Relaxed point defects in RbErZnSe3 (Cmcm)

Each is one defect in a periodic cell, named by the atoms that it adds and removes. Nearby atoms may have rearranged, and its site needn't be the most stable one. Unless it was free, the lattice is the bulk crystal's, which may come from another functional.

As in place of one Se atom (AsEr8Rb8Se23Zn8, charge +3), loosely relaxed in r2SCAN+rVV10:
48
Lattice="6.1218 -7.5089 0 10.2029 7.5089 0 -2.0406 -7.5089 10.7698" pbc="T T T"
Er 8.187 -0.054 0.047
Er 0.092 -0.106 0.072
Er 12.227 -0.077 0.108
Se 8.248 -5.754 0.631
Se 14.33 1.74 0.574
Se 10.225 1.811 0.633
Se 6.128 1.791 0.666
Rb 6.096 -3.664 2.334
Rb 2.12 -3.688 2.544
Rb 10.208 -3.638 2.574
Rb 8.234 3.85 2.627
Se 6.169 -8.44 2.749
Zn 4.095 -6.961 2.676
Se 12.266 -0.973 2.718
Zn 10.261 0.582 2.701
Zn 8.029 -6.803 2.771
Se 8.162 -0.895 2.809
Zn 6.226 0.675 2.784
Se 4.083 -0.74 2.951
Se 4.031 -5.7 4.738
Se 7.939 -5.358 4.721
Se 10.36 1.911 4.741
Se 12.391 -5.515 4.825
As 4.468 -2.011 5.05
Er 6.041 -7.407 5.369
Er 10.096 -6.803 5.449
Er 12.307 -0.127 5.396
Er 8.414 0.22 5.361
Se 4.207 -9.421 6.011
Se 10.135 -1.892 6.001
Se 2.223 -1.834 5.954
Rb 6.189 -11.425 8.101
Zn 4.156 -8.182 8.083
Zn 8.252 -8.111 8.132
Se 2.071 -6.719 8.084
Se 6.196 -6.689 8.086
Rb 12.336 -3.844 8.089
Zn 10.242 -0.733 8.107
Se 8.215 0.826 8.08
Se 10.211 -6.546 8.155
Rb 8.163 -3.852 8.195
Rb 4.081 -4.007 8.325
Zn 6.124 -0.283 8.397
Se 8.182 -9.431 10.134
Se 6.132 -1.924 10.078
Se 0.069 -9.474 10.186
Se 4.138 -9.435 10.156
Er 2.1 -7.595 10.686

As in place of one Se atom (AsEr8Rb8Se23Zn8, atomic moments summing to 0.6 μB), relaxed in r2SCAN+rVV10:
48
Lattice="6.1218 -7.5089 0 10.2029 7.5089 0 -2.0406 -7.5089 10.7698" pbc="T T T"
Er 4.083 0.007 0.003
Er 8.152 0.009 0
Se 8.166 -5.627 0.62
Se 6.12 1.886 0.629
Se 10.193 1.875 0.629
Se 14.299 1.868 0.633
Se 6.17 -8.413 2.689
Zn 4.121 -6.955 2.684
Zn 8.17 -6.887 2.688
Rb 2.049 -3.671 2.694
Rb 6.112 -3.654 2.695
Rb 10.189 -3.625 2.698
Se 4.077 -0.886 2.691
Se 8.123 -0.891 2.691
As 12.247 -0.776 2.692
Zn 6.108 0.618 2.691
Zn 10.181 0.562 2.684
Rb 8.168 3.879 2.701
Se 4.083 -5.66 4.749
Se 10.195 1.862 4.748
Se 8.156 -5.633 4.758
Se 12.236 -5.628 4.757
Er 2.038 -7.524 5.41
Er 6.132 -7.517 5.383
Er 10.201 -7.503 5.378
Er 8.156 0.002 5.382
Se 4.095 -9.387 6.02
Se 2.049 -1.874 6.01
Se 6.121 -1.866 6.008
Se 10.198 -1.877 6.02
Rb 6.129 -11.367 8.086
Zn 4.084 -8.12 8.082
Zn 8.17 -8.113 8.072
Se 2.044 -6.615 8.094
Se 6.121 -6.621 8.073
Se 10.204 -6.608 8.054
Rb 4.084 -3.854 8.085
Rb 8.16 -3.853 8.077
Rb 12.247 -3.857 8.08
Zn 6.125 -0.601 8.072
Zn 10.207 -0.607 8.08
Se 8.166 0.895 8.075
Se 0.003 -9.379 10.145
Se 8.154 -9.369 10.142
Se 6.122 -1.869 10.135
Se 4.078 -9.377 10.151
Er 10.204 -7.499 10.747
Er -2.032 -7.51 10.766

As in place of one Se atom (AsEr8Rb8Se23Zn8, charge +2, atomic moments summing to 0.6 μB), relaxed in r2SCAN+rVV10:
48
Lattice="6.1218 -7.5089 0 10.2029 7.5089 0 -2.0406 -7.5089 10.7698" pbc="T T T"
Er 4.086 -0.034 0.016
Er 8.174 0.041 0.006
Er 12.213 -0.002 0.019
Er 10.209 7.425 0
Se 8.142 -5.686 0.563
Se 14.314 1.814 0.567
Se 10.221 1.906 0.591
Se 6.11 1.858 0.732
Rb 6.091 -3.606 2.468
Rb 10.183 -3.651 2.594
Rb 2.093 -3.638 2.566
Zn 10.3 0.656 2.636
Se 6.108 -8.424 2.696
Zn 4.1 -6.891 2.663
Zn 8.072 -6.869 2.66
Se 8.27 -0.877 2.689
Se 12.285 -0.898 2.694
Zn 6.145 0.466 2.681
Rb 8.184 3.844 2.689
Se 4.009 -0.858 2.779
Se 4.104 -5.59 4.723
Se 7.994 -5.5 4.688
Se 10.382 1.967 4.705
Se 6.169 1.287 5.027
Er 8.698 -0.014 5.323
Er 2.183 -7.5 5.384
Er 6.024 -7.506 5.394
Er 9.746 -7.404 5.439
As 6.158 -1.124 5.727
Se 4.105 -9.418 6.039
Se 10.395 -1.99 6.02
Se 8.066 -9.405 6.068
Se 8.21 0.73 8.023
Zn 4.085 -8.135 8.108
Zn 8.066 -8.121 8.139
Se 2.039 -6.66 8.097
Se 6.074 -6.586 8.083
Se 10.065 -6.548 8.104
Rb 8.133 -3.794 8.059
Zn 10.299 -0.735 8.116
Zn 5.959 -0.472 8.123
Rb 6.097 -11.411 8.156
Rb 3.977 -3.884 8.16
Rb 12.321 -3.933 8.239
Se 6.067 -1.889 10.036
Se 0.027 -9.453 10.188
Se 4.104 -9.364 10.189
Se 8.126 -9.374 10.183

As in place of one Se atom (AsEr16Rb16Se47Zn16, charge -1), relaxed in r2SCAN+rVV10:
96
Lattice="8.1623 0 -10.7698 -8.1623 0 -10.7698 0 15.0178 0" pbc="T T T"
Er 0.001 14.991 -21.451
Se 0.002 9.373 -20.918
Zn -1.902 0.559 -18.847
Zn 1.902 0.559 -18.847
Rb 0.001 3.819 -18.847
Se -2.038 6.613 -18.847
Se 2.039 6.613 -18.846
Zn 0 8.126 -18.846
As 0 14.04 -18.847
Se -2.052 1.883 -16.774
Se 2.051 1.883 -16.774
Se 0.001 9.373 -16.775
Er -4.061 0.01 -16.165
Er 4.061 0.01 -16.165
Er -2.039 7.509 -16.156
Er 2.04 7.509 -16.156
Er 0.001 14.99 -16.244
Se -4.081 5.642 -15.53
Se 0.002 5.642 -15.535
Se 4.083 5.642 -15.53
Se -2.054 13.134 -15.52
Se 2.056 13.133 -15.52
Se -4.08 0.88 -13.463
Se 0.001 0.87 -13.465
Se 4.082 0.88 -13.463
Rb -2.034 3.624 -13.482
Rb 2.036 3.623 -13.483
Zn -4.08 6.893 -13.462
Zn 0.001 6.893 -13.465
Zn 4.082 6.894 -13.462
Se -2.038 8.399 -13.462
Se 2.041 8.399 -13.462
Rb -4.081 11.172 -13.462
Rb 0 11.18 -13.467
Rb 4.082 11.171 -13.462
Zn -2.036 14.398 -13.461
Zn 2.038 14.399 -13.461
Rb -6.126 3.623 -13.441
Rb 6.128 3.624 -13.442
Se -4.08 5.642 -11.393
Se 0.001 5.642 -11.396
Se 4.081 5.643 -11.394
Se -6.108 13.134 -11.406
Se -2.047 13.15 -11.38
Se 6.108 13.134 -11.405
Se 2.048 13.151 -11.38
Er -4.101 0.01 -10.759
Er 0.001 0.007 -10.783
Er 4.102 0.011 -10.76
Er -6.122 7.509 -10.767
Er -2.04 7.506 -10.769
Er 2.042 7.506 -10.769
Er 6.124 7.509 -10.767
Se -2.041 1.875 -10.15
Se 2.043 1.875 -10.151
Se -6.11 1.884 -10.149
Se 6.112 1.883 -10.15
Se -4.078 9.372 -10.147
Se 0.002 9.373 -10.146
Se 4.08 9.372 -10.147
Zn -2.049 0.616 -8.077
Zn 2.048 0.616 -8.078
Rb -4.093 3.828 -8.076
Rb 0.001 3.847 -8.078
Rb 4.094 3.829 -8.078
Se -2.042 6.616 -8.076
Se 2.044 6.616 -8.077
Zn -4.083 8.123 -8.076
Zn 0.001 8.122 -8.076
Zn 4.084 8.123 -8.076
Rb -6.113 11.389 -8.077
Rb -2.043 11.385 -8.076
Rb 2.046 11.387 -8.076
Rb 6.114 11.39 -8.076
Se 0 14.145 -8.077
Se -4.082 14.153 -8.077
Se 4.082 14.153 -8.078
Se -2.042 1.874 -6.003
Se 2.042 1.875 -6.004
Se -4.079 9.372 -6.006
Se 0.001 9.373 -6.007
Se 4.079 9.372 -6.005
Er 0.001 0.007 -5.372
Er -2.04 7.507 -5.384
Er 2.042 7.506 -5.384
Se 0.002 5.642 -4.758
Se 2.049 13.15 -4.776
Se -2.047 13.151 -4.776
Se 0.001 0.87 -2.691
Zn 0.001 6.893 -2.689
Se -2.038 8.4 -2.692
Se 2.041 8.399 -2.692
Rb 0.001 11.18 -2.688
Zn -2.036 14.399 -2.694
Zn 2.039 14.398 -2.695
Se 0.001 5.642 -0.62

Ge in place of one Se atom (Er8GeRb8Se23Zn8, charge -2), relaxed in r2SCAN+rVV10:
48
Lattice="6.1218 -7.5089 0 10.2029 7.5089 0 -2.0406 -7.5089 10.7698" pbc="T T T"
Er 6.086 -7.474 0.02
Er 8.196 0.025 0.023
Er 12.249 -0.044 0.146
Se 4.105 -5.603 0.612
Se 8.169 -5.627 0.629
Se 6.121 1.876 0.635
Se 10.186 1.896 0.608
Se 6.137 -8.376 2.69
Zn 3.852 -6.99 2.7
Zn 8.151 -6.917 2.691
Rb 2.029 -3.682 2.695
Rb 6.105 -3.662 2.694
Rb 10.167 -3.649 2.69
Ge 12.251 -1.102 2.691
Se 4.075 -0.889 2.692
Se 8.143 -0.87 2.694
Zn 10.433 0.51 2.686
Zn 6.122 0.59 2.696
Rb 8.21 3.834 2.699
Se 4.1 -5.604 4.776
Se 8.161 -5.629 4.753
Se 12.235 -5.632 4.756
Se 10.181 1.89 4.776
Er 12.239 -0.047 5.237
Er 6.085 -7.48 5.36
Er 10.208 -7.492 5.398
Er 8.196 0.03 5.362
Se 6.138 -1.852 5.993
Se 2.037 -1.845 5.987
Se 4.114 -9.37 6.069
Se 10.178 -1.869 6.065
Rb 6.136 -11.367 8.04
Rb 4.077 -3.843 8.041
Zn 4.087 -8.08 8.094
Zn 8.166 -8.083 8.058
Se 2.045 -6.609 8.09
Se 6.124 -6.581 8.076
Se 10.205 -6.612 8.062
Rb 8.175 -3.856 8.116
Rb 12.24 -3.844 8.108
Zn 6.126 -0.579 8.061
Zn 10.209 -0.576 8.089
Se 8.163 0.922 8.075
Se 8.132 -9.378 10.082
Se 6.146 -1.863 10.092
Se -0.008 -9.351 10.164
Se 4.09 -9.364 10.156
Er 2.047 -7.491 10.754

Ge in place of one Se atom (Er8GeRb8Se23Zn8, atomic moments summing to 1.2 μB), relaxed in r2SCAN+rVV10:
48
Lattice="6.1218 -7.5089 0 10.2029 7.5089 0 -2.0406 -7.5089 10.7698" pbc="T T T"
Er 4.074 0.005 0.018
Er 8.161 0.014 0.019
Se 8.161 -5.634 0.623
Se 10.21 1.882 0.634
Se 14.275 1.872 0.636
Se 6.116 1.877 0.653
Rb 6.109 -3.651 2.585
Se 6.115 -8.399 2.696
Zn 4.075 -6.902 2.702
Zn 8.146 -6.895 2.688
Rb 2.05 -3.641 2.717
Rb 10.182 -3.642 2.719
Se 4.065 -0.87 2.715
Se 8.169 -0.87 2.711
Se 12.238 -0.888 2.697
Zn 6.116 0.597 2.714
Zn 10.205 0.617 2.693
Rb 8.155 3.865 2.682
Se 4.074 -5.652 4.774
Se 8.131 -5.633 4.761
Se 12.233 -5.648 4.783
Se 10.209 1.88 4.768
Er 6.109 -7.522 5.392
Er 10.154 -7.441 5.415
Er 12.245 -0.016 5.394
Er 8.192 0.052 5.414
Ge 6.118 -2.087 5.835
Se 4.083 -9.39 6.024
Se 2.072 -1.861 6.036
Se 10.173 -1.866 6.038
Zn 6.107 -0.69 7.9
Rb 6.127 -11.358 8.104
Zn 4.081 -8.123 8.091
Zn 8.166 -8.101 8.101
Se 2.04 -6.628 8.084
Se 6.111 -6.62 8.085
Se 10.187 -6.595 8.095
Rb 12.24 -3.852 8.111
Zn 10.187 -0.592 8.103
Se 8.17 0.915 8.095
Rb 4.048 -3.88 8.186
Rb 8.179 -3.87 8.178
Se 6.115 -1.839 10.097
Se -0.006 -9.368 10.17
Se 4.08 -9.37 10.165
Se 8.148 -9.366 10.168
Er 10.213 -7.505 10.756
Er 14.263 -7.502 10.752

Ge in place of one Se atom (Er8GeRb8Se23Zn8, charge +2), relaxed in r2SCAN+rVV10:
48
Lattice="6.1218 -7.5089 0 10.2029 7.5089 0 -2.0406 -7.5089 10.7698" pbc="T T T"
Er 8.194 -0.041 0.048
Er 12.279 -0.048 0.025
Se 8.225 -5.806 0.629
Se 10.233 1.819 0.636
Se 14.331 1.772 0.618
Se 6.111 1.78 0.659
Rb 6.127 -3.689 2.35
Rb 10.2 -3.631 2.548
Rb 2.131 -3.68 2.621
Rb 8.232 3.854 2.558
Se 6.171 -8.461 2.724
Zn 4.111 -6.96 2.695
Se 12.281 -0.957 2.697
Zn 10.265 0.578 2.697
Zn 8.11 -6.902 2.765
Se 8.162 -0.889 2.797
Zn 6.199 0.668 2.786
Se 4.2 -0.831 3.104
Se 7.943 -5.395 4.683
Se 10.35 1.897 4.749
Se 4.055 -5.726 4.777
Se 12.389 -5.438 4.78
Er 6.075 -7.475 5.373
Ge 4.85 -2.158 5.408
Er 12.286 -0.143 5.394
Er 8.351 0.214 5.37
Er 10.104 -6.768 5.494
Se 4.198 -9.442 6.019
Se 10.124 -1.899 5.986
Se 2.416 -1.751 6.031
Zn 5.903 -0.635 7.673
Se 8.114 0.765 8.047
Rb 6.173 -11.462 8.093
Zn 4.145 -8.208 8.101
Se 2.051 -6.769 8.106
Se 6.165 -6.691 8.083
Rb 12.335 -3.854 8.125
Rb 8.104 -3.827 8.114
Zn 10.179 -0.721 8.097
Zn 8.268 -8.056 8.155
Se 10.181 -6.44 8.187
Rb 4.004 -4.058 8.38
Se 6.065 -1.857 9.856
Se 0.026 -9.482 10.187
Se 4.141 -9.449 10.183
Se 8.177 -9.402 10.152
Er 2.08 -7.629 10.742
Er 8.153 -0.119 10.738

Ge in place of one Se atom (Er8GeRb8Se23Zn8, charge +4), loosely relaxed in r2SCAN+rVV10:
48
Lattice="6.1218 -7.5089 0 10.2029 7.5089 0 -2.0406 -7.5089 10.7698" pbc="T T T"
Er 0.255 -0.202 0.092
Er 11.997 -0.15 0.098
Se 8.173 -5.723 0.507
Se 10.197 1.836 0.561
Se 6.114 1.851 0.617
Se 14.276 1.835 0.672
Rb 6.133 -3.656 2.445
Zn 8.135 -6.897 2.616
Rb 10.172 -3.706 2.614
Zn 10.221 0.603 2.638
Se 6.153 -8.515 2.669
Zn 4.09 -7.106 2.682
Rb 2.08 -3.682 2.661
Se 12.221 -0.998 2.67
Se 4.073 -0.904 2.694
Se 8.163 -0.904 2.683
Zn 6.111 0.589 2.671
Rb 8.14 3.787 2.714
Se 4.09 -5.692 4.639
Se 8.052 -5.559 4.649
Se 10.292 1.917 4.683
Se 6.108 1.758 4.816
Er 9.973 -7.322 5.196
Er 8.359 0.164 5.192
Er 2.086 -7.538 5.356
Er 6.095 -7.531 5.356
Se 4.117 -9.396 5.923
Se 10.084 -1.866 5.942
Se 2.149 -1.858 5.971
Ge 6.135 -0.873 7.424
Rb 12.278 -3.721 7.765
Rb 6.117 -11.422 7.982
Zn 4.096 -8.173 8.023
Se 2.017 -6.699 8.034
Se 10.269 -6.701 7.989
Se 6.124 -6.641 8.033
Se 8.126 0.808 7.999
Zn 8.001 -8.269 8.069
Rb 3.989 -3.986 8.126
Rb 8.23 -3.965 8.095
Zn 10.326 -0.784 8.062
Zn 12.258 -6.59 9.348
Se 6.118 -1.72 9.775
Se 8.08 -9.478 10.127
Se 4.091 -9.446 10.073
Se 10.289 -2.027 10.111
Er 2.11 -7.573 10.727
Er 6.052 -7.535 10.729

Ge in place of one Se atom (Er8GeRb8Se23Zn8, charge +1, atomic moments summing to 0.5 μB), relaxed in r2SCAN+rVV10:
48
Lattice="6.1218 -7.5089 0 10.2029 7.5089 0 -2.0406 -7.5089 10.7698" pbc="T T T"
Er 4.074 -0.05 0.011
Er 8.186 -0.037 0.016
Se 8.157 -5.657 0.552
Se 6.14 1.819 0.64
Se 14.308 1.841 0.636
Se 10.2 1.858 0.64
Rb 6.073 -3.633 2.519
Rb 10.198 -3.639 2.574
Rb 8.206 3.88 2.578
Se 6.171 -8.422 2.698
Zn 4.094 -6.958 2.678
Zn 8.138 -6.846 2.652
Rb 2.106 -3.649 2.665
Se 12.25 -0.927 2.677
Zn 6.145 0.611 2.718
Zn 10.231 0.594 2.688
Se 8.157 -0.897 2.756
Se 4.073 -0.782 2.764
Se 8.04 -5.519 4.708
Se 12.347 -5.527 4.735
Se 4.066 -5.723 4.758
Se 10.288 1.881 4.758
Er 6.078 -7.467 5.338
Er 10.182 -7.071 5.384
Er 12.269 -0.119 5.381
Er 8.291 0.155 5.366
Ge 5.273 -2.284 5.893
Se 4.187 -9.436 6.001
Se 10.118 -1.902 5.986
Se 2.646 -1.934 6.073
Zn 5.922 -0.705 7.82
Se 6.186 -6.728 8.045
Se 8.096 0.796 8.042
Rb 6.165 -11.439 8.116
Zn 4.116 -8.184 8.084
Zn 8.299 -8.114 8.09
Se 2.041 -6.73 8.061
Se 10.171 -6.462 8.125
Rb 8.065 -3.828 8.107
Rb 12.288 -3.848 8.122
Zn 10.168 -0.668 8.079
Rb 4.035 -4.073 8.498
Se 6.083 -1.835 10.047
Se -0.011 -9.424 10.155
Se 4.104 -9.411 10.168
Se 8.182 -9.377 10.152
Er 8.143 -0.04 10.727
Er 10.224 -7.49 10.758

Ge in place of one Se atom (Er8GeRb8Se23Zn8, charge +3, atomic moments summing to 0.6 μB), relaxed in r2SCAN+rVV10:
48
Lattice="6.1218 -7.5089 0 10.2029 7.5089 0 -2.0406 -7.5089 10.7698" pbc="T T T"
Er 0.082 -0.103 0.05
Er 8.168 -0.068 0.041
Er 12.22 -0.07 0.096
Se 14.322 1.758 0.543
Se 8.251 -5.766 0.597
Se 10.197 1.802 0.613
Se 6.122 1.766 0.69
Rb 6.164 -3.684 2.248
Rb 2.047 -3.698 2.453
Rb 10.24 -3.648 2.589
Rb 8.194 3.842 2.643
Se 6.139 -8.427 2.736
Zn 4.097 -6.915 2.655
Zn 8.074 -6.871 2.717
Se 12.28 -0.933 2.724
Zn 10.255 0.584 2.687
Se 8.182 -0.922 2.792
Zn 6.201 0.592 2.781
Se 4.088 -0.859 2.937
Se 4.048 -5.626 4.725
Se 7.973 -5.398 4.673
Se 10.337 1.932 4.723
Se 12.34 -5.603 4.827
Ge 4.479 -2.344 5.07
Er 8.412 0.2 5.342
Er 2.087 -7.582 5.402
Er 6.047 -7.42 5.365
Er 10.038 -6.918 5.417
Se 4.171 -9.386 5.986
Se 10.161 -1.883 5.985
Se 2.207 -1.803 5.97
Rb 6.177 -11.413 8.055
Zn 4.137 -8.172 8.074
Se 2.06 -6.709 8.097
Se 6.189 -6.693 8.08
Se 10.191 -6.566 8.128
Rb 12.324 -3.857 8.056
Rb 8.15 -3.847 8.135
Zn 10.252 -0.73 8.098
Se 8.21 0.812 8.06
Zn 8.229 -8.14 8.16
Rb 4.064 -4.028 8.412
Zn 6.111 -0.296 8.369
Se 4.131 -9.452 10.124
Se 6.125 -1.918 10.073
Se 0.051 -9.482 10.166
Se 8.171 -9.442 10.165
Er 2.097 -7.62 10.722

Ge in place of one Se atom (Er8GeRb8Se23Zn8, charge -1, atomic moments summing to 0.6 μB), relaxed in r2SCAN+rVV10:
48
Lattice="6.1218 -7.5089 0 10.2029 7.5089 0 -2.0406 -7.5089 10.7698" pbc="T T T"
Er 4.071 0.024 0.017
Er 8.164 0.031 0.018
Se 8.16 -5.615 0.644
Se 10.213 1.898 0.63
Se 14.28 1.892 0.642
Se 6.115 1.884 0.665
Se 6.109 -8.397 2.688
Zn 4.072 -6.906 2.695
Zn 8.154 -6.901 2.699
Rb 2.042 -3.641 2.743
Rb 6.121 -3.64 2.697
Se 4.06 -0.888 2.678
Se 8.183 -0.874 2.682
Se 12.239 -0.889 2.684
Zn 6.115 0.581 2.726
Zn 10.201 0.618 2.689
Rb 8.15 3.851 2.726
Rb 10.186 -3.659 2.786
Se 8.152 -5.68 4.78
Se 4.069 -5.643 4.758
Se 6.109 1.813 4.8
Se 10.203 1.855 4.766
Er 2.035 -7.5 5.385
Er 6.113 -7.501 5.39
Er 4.087 -0.1 5.447
Er 8.151 -0.069 5.443
Ge 6.124 -2.022 5.83
Se 4.075 -9.376 6.029
Se 8.081 -9.393 6.054
Se 10.265 -1.875 6.053
Zn 6.113 -0.742 7.895
Rb 6.114 -11.352 8.111
Zn 4.08 -8.098 8.084
Zn 8.144 -8.074 8.086
Se 2.052 -6.592 8.086
Se 6.095 -6.582 8.087
Se 10.167 -6.589 8.091
Rb 12.245 -3.87 8.099
Rb 4.05 -3.83 8.078
Rb 8.17 -3.833 8.071
Zn 10.207 -0.567 8.093
Se 8.197 0.932 8.097
Se 6.117 -1.838 10.122
Se -0.002 -9.358 10.154
Se 4.074 -9.352 10.156
Se 8.148 -9.352 10.152
Er 10.215 -7.488 10.735
Er 14.264 -7.488 10.736

Fe in place of one Er atom (Er7FeRb8Se24Zn8, charge -1, atomic moments summing to 3.8 μB), loosely relaxed in r2SCAN+rVV10:
48
Lattice="6.1218 -7.5089 0 10.2029 7.5089 0 -2.0406 -7.5089 10.7698" pbc="T T T"
Er 3.993 0.015 0.002
Se 8.055 -5.712 0.605
Se 14.387 1.805 0.601
Se 6.106 1.865 0.616
Se 10.229 1.854 0.612
Rb 2.059 -3.659 2.612
Rb 10.151 -3.675 2.632
Rb 8.162 3.861 2.642
Se 6.131 -8.432 2.677
Zn 4.138 -6.934 2.666
Zn 8.109 -6.921 2.679
Rb 6.127 -3.659 2.69
Se 4.076 -0.89 2.698
Se 8.157 -0.875 2.701
Se 12.242 -0.897 2.693
Zn 6.109 0.609 2.687
Zn 10.204 0.6 2.684
Se 4.082 -5.659 4.743
Se 12.222 -5.622 4.744
Se 10.21 1.887 4.736
Se 8.152 -5.656 4.768
Er 6.122 -7.555 5.332
Er 10.199 -7.508 5.383
Er 8.158 0.048 5.435
Er 12.24 0.001 5.383
Se 4.068 -9.392 6.031
Se 2.057 -1.886 6.023
Se 6.126 -1.849 5.997
Se 10.197 -1.85 6.024
Rb 6.118 -11.368 8.125
Zn 4.075 -8.104 8.082
Zn 8.171 -8.117 8.08
Se 2.037 -6.61 8.074
Se 6.124 -6.631 8.066
Se 10.204 -6.619 8.069
Rb 4.128 -3.832 8.134
Rb 8.151 -3.848 8.076
Zn 6.172 -0.589 8.089
Zn 10.142 -0.573 8.1
Se 8.147 0.925 8.09
Rb 12.219 -3.849 8.156
Se 4.049 -9.361 10.153
Se 8.173 -9.372 10.151
Se -0.107 -9.311 10.165
Se 6.224 -1.797 10.164
Er 6.119 -7.508 10.768
Er 10.287 -7.522 10.765
Fe 14.281 -7.508 10.769

Fe in place of one Er atom (Er7FeRb8Se24Zn8, charge +1, atomic moments summing to 3.8 μB), relaxed in r2SCAN+rVV10:
48
Lattice="6.1218 -7.5089 0 10.2029 7.5089 0 -2.0406 -7.5089 10.7698" pbc="T T T"
Er 12.247 -0.009 0.003
Se 7.908 -5.83 0.558
Se 14.537 1.666 0.558
Se 6.084 1.888 0.618
Se 10.25 1.875 0.618
Se 6.121 -8.452 2.663
Zn 4.121 -6.982 2.723
Zn 8.107 -6.969 2.717
Rb 6.118 -3.633 2.736
Rb 10.17 -3.648 2.714
Se 4.071 -0.882 2.673
Se 8.158 -0.872 2.688
Se 12.245 -0.894 2.681
Zn 6.115 0.618 2.688
Zn 10.2 0.618 2.694
Rb 8.157 3.834 2.731
Rb 2.055 -3.673 2.761
Se 4.084 -5.647 4.738
Se 8.154 -5.644 4.737
Se 12.225 -5.64 4.759
Se 10.199 1.866 4.766
Er 6.124 -7.527 5.363
Er 10.199 -7.508 5.383
Er 8.156 0.014 5.399
Er 12.241 0.001 5.383
Se 4.078 -9.374 6.004
Se 2.055 -1.87 6.01
Se 6.127 -1.864 6.03
Se 10.195 -1.863 6.029
Rb 6.123 -11.339 8.041
Rb 8.16 -3.875 8.033
Rb 12.222 -3.832 8.012
Zn 6.167 -0.539 8.049
Zn 10.166 -0.529 8.043
Zn 4.081 -8.125 8.075
Zn 8.166 -8.127 8.079
Se 2.036 -6.611 8.084
Se 6.123 -6.637 8.079
Se 10.208 -6.623 8.094
Rb 4.11 -3.859 8.056
Se 8.159 0.942 8.113
Se 4.029 -9.383 10.15
Se 8.194 -9.391 10.154
Se -0.26 -9.169 10.205
Se 6.371 -1.675 10.206
Fe 8.157 0.011 10.743
Er 2.033 -7.496 10.764
Er 6.117 -7.507 10.768

Fe in place of one Er atom (Er7FeRb8Se24Zn8, charge -3, atomic moments summing to 2.1 μB), loosely relaxed in r2SCAN+rVV10:
48
Lattice="6.1218 -7.5089 0 10.2029 7.5089 0 -2.0406 -7.5089 10.7698" pbc="T T T"
Er 4.032 0.011 0.001
Fe 15.056 -0.242 0.156
Se 14.233 2.034 0.541
Se 8.378 -5.517 0.632
Se 10.219 1.846 0.637
Se 6.187 1.856 0.634
Zn 4.06 -6.931 2.502
Rb 6.168 -3.707 2.53
Se 6.175 -8.34 2.552
Zn 8.168 -6.868 2.574
Rb 2.029 -3.603 2.572
Rb 10.25 -3.647 2.736
Se 4.134 -0.904 2.717
Se 8.174 -0.908 2.713
Se 12.178 -0.9 2.728
Zn 6.157 0.582 2.681
Zn 10.188 0.6 2.696
Rb 8.2 3.906 2.703
Se 4.08 -5.667 4.642
Se 8.182 -5.664 4.733
Se 6.143 1.872 4.741
Se 10.221 1.899 4.744
Er 6.128 -7.526 5.218
Er 4.118 0.002 5.421
Er 12.24 0.005 5.367
Er 8.184 0.029 5.503
Se 4.106 -9.371 5.99
Se 2.041 -1.868 5.961
Se 10.233 -1.855 6.048
Se 6.161 -1.774 6.224
Zn 8.159 -8.09 8.039
Se 6.134 -6.597 8.01
Se 10.142 -6.585 8.044
Rb 4.07 -3.854 7.979
Rb 6.158 -11.369 8.142
Zn 4.122 -8.082 8.056
Se 2.092 -6.609 8.054
Rb 12.293 -3.898 8.101
Se 8.29 0.963 8.075
Rb 8.199 -3.8 8.247
Zn 10.18 -0.595 8.186
Zn 6.265 -0.475 8.454
Se 0.142 -9.43 10.141
Se 8.144 -9.377 10.084
Se 4.129 -9.348 10.115
Se 5.937 -2.293 10.289
Er 10.335 -7.561 10.734
Er 6.164 -7.499 10.753

Fe in place of one Er atom (Er7FeRb8Se24Zn8, charge -2, atomic moments summing to 2.9 μB), loosely relaxed in r2SCAN+rVV10:
48
Lattice="6.1218 -7.5089 0 10.2029 7.5089 0 -2.0406 -7.5089 10.7698" pbc="T T T"
Fe 15.711 0.174 0.525
Se 7.967 -5.83 0.584
Se 3.96 -5.377 0.605
Se 6.072 1.83 0.58
Se 10.186 1.884 0.605
Zn 4.084 -6.891 2.594
Rb 6.15 -3.694 2.645
Rb 10.139 -3.712 2.563
Zn 6.116 0.576 2.644
Rb 8.137 3.861 2.608
Se 6.173 -8.486 2.74
Zn 8.137 -6.974 2.668
Rb 2.019 -3.645 2.693
Se 4.107 -0.934 2.692
Se 8.168 -0.89 2.67
Se 12.227 -0.882 2.678
Zn 10.206 0.614 2.658
Se 4.1 -5.676 4.713
Se 6.114 1.854 4.704
Se 10.21 1.878 4.727
Se 8.189 -5.676 4.751
Er 6.139 -7.544 5.329
Er 4.106 -0.022 5.375
Er 8.184 0.023 5.416
Er 12.241 0.003 5.379
Se 4.094 -9.364 6.022
Se 2.071 -1.883 6.04
Se 6.147 -1.861 6.035
Se 10.217 -1.853 5.974
Se 10.242 -6.611 8.047
Rb 12.31 -3.878 8.021
Se 8.204 0.913 8.023
Zn 4.075 -8.08 8.084
Zn 8.206 -8.096 8.09
Se 2.039 -6.607 8.065
Se 6.145 -6.605 8.051
Rb 8.202 -3.838 8.116
Zn 6.249 -0.564 8.13
Zn 10.113 -0.642 8.145
Rb 6.143 -11.367 8.172
Rb 4.138 -3.811 8.188
Se 4.114 -9.356 10.133
Se 10.325 -2.026 10.067
Se 8.212 -9.319 10.165
Se 6.236 -1.773 10.21
Er 1.897 -7.599 10.734
Er 6.137 -7.491 10.748
Er 10.377 -7.41 10.767
